Relaxed structures from a DFT study of Al(acac) adsorbed on Mo(110)

They can include metastable forms and reference structures, such as a clean host or a free molecule. Learned potentials proposed many of the starting structures, and made any amorphous part.

A slab (AlC5H7Mo64O2), relaxed in rev-vdW-DF2 with the first 32 atoms held:
79
Lattice="10.9074 0 0 -3.6358 10.2836 0 0 0 25" pbc="T T F"
Mo 0 0 6
Mo 2.727 0 6
Mo 5.454 0 6
Mo 8.181 0 6
Mo -0.909 2.571 6
Mo 1.818 2.571 6
Mo 4.545 2.571 6
Mo 7.272 2.571 6
Mo -1.818 5.142 6
Mo 0.909 5.142 6
Mo 3.636 5.142 6
Mo 6.363 5.142 6
Mo -2.727 7.713 6
Mo 0 7.713 6
Mo 2.727 7.713 6
Mo 5.454 7.713 6
Mo 0.909 1.285 8.226
Mo 3.636 1.285 8.226
Mo 6.363 1.285 8.226
Mo 9.089 1.285 8.226
Mo 0 3.856 8.226
Mo 2.727 3.856 8.226
Mo 5.454 3.856 8.226
Mo 8.181 3.856 8.226
Mo -0.909 6.427 8.226
Mo 1.818 6.427 8.226
Mo 4.545 6.427 8.226
Mo 7.272 6.427 8.226
Mo -1.818 8.998 8.226
Mo 0.909 8.998 8.226
Mo 3.636 8.998 8.226
Mo 6.363 8.998 8.226
Mo 9.981 2.552 10.444
Mo 2.722 0.006 10.456
Mo 5.457 0.001 10.454
Mo 1.797 2.57 10.462
Mo 4.531 2.583 10.457
Mo 7.263 2.578 10.457
Mo -1.814 5.137 10.472
Mo 0.919 5.134 10.467
Mo 3.636 5.14 10.473
Mo 6.344 5.151 10.474
Mo 0.005 7.702 10.456
Mo 2.754 7.715 10.461
Mo 5.456 7.726 10.46
Mo 8.18 7.706 10.463
Mo -3.634 10.281 10.473
Mo 4.545 10.282 10.466
Mo 0.895 1.28 12.612
Mo 3.631 1.252 12.584
Mo 6.355 1.283 12.558
Mo 9.089 1.298 12.6
Mo 2.749 3.793 12.642
Mo 8.194 3.869 12.584
Mo -0.931 6.429 12.619
Mo 7.287 6.446 12.601
Mo 1.771 6.507 12.62
Mo -1.818 8.992 12.618
Mo 0.866 9.04 12.571
Mo 3.643 9.003 12.633
Mo 6.384 8.995 12.594
Mo 5.462 3.845 12.678
Mo 0.001 3.866 12.664
Mo 4.552 6.434 12.718
H 5.993 3.16 14.526
C 4.257 4.651 14.672
H 2.985 9.207 14.702
O 2.987 4.041 14.799
Al 1.285 4.796 14.772
O 1.946 6.545 14.775
C 3.277 6.998 14.761
C 4.355 6.08 14.942
C 5.358 3.8 15.251
C 3.409 8.376 15.347
H 5.236 6.432 15.482
H 4.449 8.618 15.597
H 6.1 4.4 15.794
H 4.919 3.031 15.903
H 2.779 8.457 16.25

A slab (AlC5H7Mo64O2), relaxed in rev-vdW-DF2 with the first 32 atoms held:
79
Lattice="10.9074 0 0 -3.6358 10.2836 0 0 0 25" pbc="T T F"
Mo 0 0 6
Mo 2.727 0 6
Mo 5.454 0 6
Mo 8.181 0 6
Mo -0.909 2.571 6
Mo 1.818 2.571 6
Mo 4.545 2.571 6
Mo 7.272 2.571 6
Mo -1.818 5.142 6
Mo 0.909 5.142 6
Mo 3.636 5.142 6
Mo 6.363 5.142 6
Mo -2.727 7.713 6
Mo 0 7.713 6
Mo 2.727 7.713 6
Mo 5.454 7.713 6
Mo 0.909 1.285 8.226
Mo 3.636 1.285 8.226
Mo 6.363 1.285 8.226
Mo 9.089 1.285 8.226
Mo 0 3.856 8.226
Mo 2.727 3.856 8.226
Mo 5.454 3.856 8.226
Mo 8.181 3.856 8.226
Mo -0.909 6.427 8.226
Mo 1.818 6.427 8.226
Mo 4.545 6.427 8.226
Mo 7.272 6.427 8.226
Mo -1.818 8.998 8.226
Mo 0.909 8.998 8.226
Mo 3.636 8.998 8.226
Mo 6.363 8.998 8.226
Mo 5.471 7.732 10.444
Mo 0 0.002 10.466
Mo 2.724 -0.001 10.454
Mo 8.179 0.003 10.473
Mo 1.791 2.569 10.461
Mo 4.54 2.582 10.456
Mo 7.272 2.578 10.464
Mo 9.996 2.558 10.46
Mo -1.8 5.133 10.474
Mo 0.908 5.144 10.473
Mo 3.626 5.15 10.467
Mo 6.359 5.147 10.472
Mo -2.718 7.706 10.457
Mo 0.013 7.701 10.457
Mo 2.748 7.714 10.462
Mo 1.823 10.278 10.456
Mo 3.678 1.244 12.572
Mo 0.902 1.281 12.632
Mo 6.362 1.293 12.618
Mo 9.069 1.289 12.594
Mo 2.773 3.778 12.621
Mo 8.165 3.839 12.601
Mo 5.475 3.855 12.619
Mo 7.258 6.415 12.584
Mo 1.796 6.492 12.642
Mo -1.81 9.002 12.558
Mo 0.914 9.033 12.584
Mo 3.65 9.005 12.611
Mo 6.364 8.986 12.6
Mo -0.008 3.85 12.717
Mo -0.917 6.441 12.678
Mo 4.544 6.419 12.664
H -1.46 7.123 14.521
H 1.554 1.088 14.712
C 0.29 5.646 14.672
C 1.262 3.295 14.764
O 2.595 3.743 14.777
Al 3.261 5.49 14.772
O 1.561 6.25 14.799
C 0.186 4.217 14.942
C -0.809 6.5 15.249
C 1.126 1.919 15.353
H -0.697 3.868 15.481
H 0.084 1.678 15.596
H -1.543 5.907 15.81
H -0.368 7.283 15.883
H 1.748 1.841 16.262

A slab (AlC5H7Mo64O2), relaxed in rev-vdW-DF2 with the first 32 atoms held:
79
Lattice="10.9074 0 0 -3.6358 10.2836 0 0 0 25" pbc="T T F"
Mo 0 0 6
Mo 2.727 0 6
Mo 5.454 0 6
Mo 8.181 0 6
Mo -0.909 2.571 6
Mo 1.818 2.571 6
Mo 4.545 2.571 6
Mo 7.272 2.571 6
Mo -1.818 5.142 6
Mo 0.909 5.142 6
Mo 3.636 5.142 6
Mo 6.363 5.142 6
Mo -2.727 7.713 6
Mo 0 7.713 6
Mo 2.727 7.713 6
Mo 5.454 7.713 6
Mo 0.909 1.285 8.226
Mo 3.636 1.285 8.226
Mo 6.363 1.285 8.226
Mo 9.089 1.285 8.226
Mo 0 3.856 8.226
Mo 2.727 3.856 8.226
Mo 5.454 3.856 8.226
Mo 8.181 3.856 8.226
Mo -0.909 6.427 8.226
Mo 1.818 6.427 8.226
Mo 4.545 6.427 8.226
Mo 7.272 6.427 8.226
Mo -1.818 8.998 8.226
Mo 0.909 8.998 8.226
Mo 3.636 8.998 8.226
Mo 6.363 8.998 8.226
Mo 5.456 7.711 10.449
Mo 5.449 0.003 10.492
Mo 8.175 0.023 10.451
Mo -0.909 2.573 10.454
Mo 1.831 2.562 10.476
Mo 4.565 2.575 10.459
Mo 7.265 2.581 10.462
Mo -1.816 5.14 10.473
Mo 0.907 5.141 10.454
Mo 3.638 5.143 10.455
Mo 6.361 5.149 10.47
Mo -0.011 7.715 10.462
Mo 2.704 7.71 10.451
Mo 8.173 7.713 10.47
Mo -0.906 10.264 10.459
Mo 7.271 10.282 10.455
Mo 0.858 1.329 12.58
Mo 9.098 1.292 12.588
Mo -0.017 3.868 12.632
Mo 2.669 3.89 12.58
Mo 5.433 3.89 12.634
Mo 8.209 3.86 12.584
Mo -0.903 6.399 12.584
Mo 1.815 6.417 12.588
Mo 4.548 6.425 12.601
Mo 7.263 6.434 12.604
Mo 3.716 8.942 12.579
Mo -1.857 9.007 12.634
Mo 6.366 8.995 12.601
Mo 3.601 1.311 12.732
Mo 6.348 1.303 12.678
Mo 0.888 9.006 12.678
C 4.985 1.904 14.728
C -0.133 10.093 14.729
H 5.784 3.999 14.778
H -1.843 8.644 14.78
Al 2.719 9.646 14.821
C 3.713 1.233 14.941
O 6.184 1.192 14.878
O 0.937 9.199 14.878
C 5.098 3.289 15.323
C -1.402 9.527 15.324
H 1.456 0.008 15.444
H 4.119 3.769 15.446
H 2.945 1.777 15.499
H 5.592 3.209 16.309
H -1.163 9.091 16.311

A slab (AlC5H7Mo64O2), relaxed in rev-vdW-DF2 with the first 32 atoms held:
79
Lattice="10.9074 0 0 -3.6358 10.2836 0 0 0 25" pbc="T T F"
Mo 0 0 6
Mo 2.727 0 6
Mo 5.454 0 6
Mo 8.181 0 6
Mo -0.909 2.571 6
Mo 1.818 2.571 6
Mo 4.545 2.571 6
Mo 7.272 2.571 6
Mo -1.818 5.142 6
Mo 0.909 5.142 6
Mo 3.636 5.142 6
Mo 6.363 5.142 6
Mo -2.727 7.713 6
Mo 0 7.713 6
Mo 2.727 7.713 6
Mo 5.454 7.713 6
Mo 0.909 1.285 8.226
Mo 3.636 1.285 8.226
Mo 6.363 1.285 8.226
Mo 9.089 1.285 8.226
Mo 0 3.856 8.226
Mo 2.727 3.856 8.226
Mo 5.454 3.856 8.226
Mo 8.181 3.856 8.226
Mo -0.909 6.427 8.226
Mo 1.818 6.427 8.226
Mo 4.545 6.427 8.226
Mo 7.272 6.427 8.226
Mo -1.818 8.998 8.226
Mo 0.909 8.998 8.226
Mo 3.636 8.998 8.226
Mo 6.363 8.998 8.226
Mo 3.648 5.165 10.444
Mo 2.729 0 10.473
Mo 5.438 0.009 10.457
Mo -0.897 2.57 10.456
Mo 1.829 2.564 10.467
Mo 4.539 2.591 10.462
Mo 7.265 2.574 10.456
Mo -1.812 5.144 10.463
Mo 0.915 5.14 10.472
Mo 6.365 5.141 10.473
Mo -0.015 7.727 10.474
Mo 2.717 7.719 10.457
Mo 5.455 7.713 10.466
Mo 8.169 7.706 10.46
Mo 4.545 10.28 10.454
Mo 7.278 10.257 10.461
Mo 0.819 1.303 12.62
Mo 3.704 1.286 12.642
Mo 6.393 1.301 12.584
Mo 9.036 1.312 12.571
Mo -0.009 3.876 12.619
Mo 5.455 3.872 12.611
Mo 8.187 3.858 12.618
Mo -0.921 6.406 12.601
Mo 1.811 6.41 12.585
Mo 4.532 6.424 12.6
Mo 7.281 6.408 12.594
Mo 3.636 9.007 12.558
Mo 6.36 8.99 12.632
Mo 2.718 3.852 12.664
Mo -1.822 8.989 12.718
Mo 0.923 8.995 12.679
H 1.747 8.716 14.522
H 5.954 9.544 14.706
C -0.234 9.864 14.672
O 3.551 0.981 14.799
O 0.843 1.124 14.776
Al 2.27 2.332 14.772
C -2.773 10.002 14.763
C -1.547 9.293 14.942
C 0.937 9.111 15.249
C 6.88 9.417 15.349
H -1.585 8.344 15.481
H 6.998 8.354 15.594
H 0.621 8.216 15.801
H 1.523 9.784 15.892
H 6.597 9.979 16.257

A slab (AlC5H7Mo64O2), relaxed in rev-vdW-DF2 with the first 32 atoms held:
79
Lattice="10.9074 0 0 -3.6358 10.2836 0 0 0 25" pbc="T T F"
Mo 0 0 6
Mo 2.727 0 6
Mo 5.454 0 6
Mo 8.181 0 6
Mo -0.909 2.571 6
Mo 1.818 2.571 6
Mo 4.545 2.571 6
Mo 7.272 2.571 6
Mo -1.818 5.142 6
Mo 0.909 5.142 6
Mo 3.636 5.142 6
Mo 6.363 5.142 6
Mo -2.727 7.713 6
Mo 0 7.713 6
Mo 2.727 7.713 6
Mo 5.454 7.713 6
Mo 0.909 1.285 8.226
Mo 3.636 1.285 8.226
Mo 6.363 1.285 8.226
Mo 9.089 1.285 8.226
Mo 0 3.856 8.226
Mo 2.727 3.856 8.226
Mo 5.454 3.856 8.226
Mo 8.181 3.856 8.226
Mo -0.909 6.427 8.226
Mo 1.818 6.427 8.226
Mo 4.545 6.427 8.226
Mo 7.272 6.427 8.226
Mo -1.818 8.998 8.226
Mo 0.909 8.998 8.226
Mo 3.636 8.998 8.226
Mo 6.363 8.998 8.226
Mo 7.273 2.591 10.441
Mo 6.374 5.163 10.446
Mo 0.003 7.683 10.438
Mo -0.91 10.254 10.45
Mo 5.441 0.011 10.467
Mo 8.149 0.02 10.482
Mo 10.898 0.002 10.454
Mo -0.904 2.568 10.46
Mo 1.821 2.565 10.456
Mo 4.548 2.567 10.474
Mo -1.809 5.138 10.473
Mo 0.929 5.131 10.476
Mo 3.635 5.147 10.461
Mo 2.723 7.719 10.47
Mo 5.443 7.719 10.461
Mo 8.177 7.716 10.468
Mo 3.502 1.239 12.583
Mo 0.849 1.278 12.606
Mo 9.101 1.29 12.615
Mo 0.05 3.838 12.611
Mo 5.488 3.922 12.567
Mo 8.205 3.901 12.573
Mo -0.896 6.442 12.598
Mo 1.83 6.439 12.605
Mo 4.535 6.447 12.611
Mo 7.276 6.44 12.603
Mo -1.841 8.961 12.581
Mo 3.641 8.986 12.625
Mo 6.351 8.999 12.599
Mo 6.437 1.343 12.749
Mo 2.757 3.864 12.719
Mo 0.901 9.003 12.685
C 2.329 10.117 14.529
O 3.752 0.89 14.741
Al 4.269 2.633 14.743
C 0.837 9.936 14.708
H 2.903 9.214 14.849
C 6.739 1.047 14.892
O 6.044 2.244 14.934
H 8.546 0.102 15.589
H 8.539 1.888 15.709
C 7.924 0.981 15.812
H 0.912 8.088 15.838
H -0.681 8.883 15.829
C 0.404 9.064 15.867
H 0.643 9.557 16.83
H 7.587 0.913 16.863
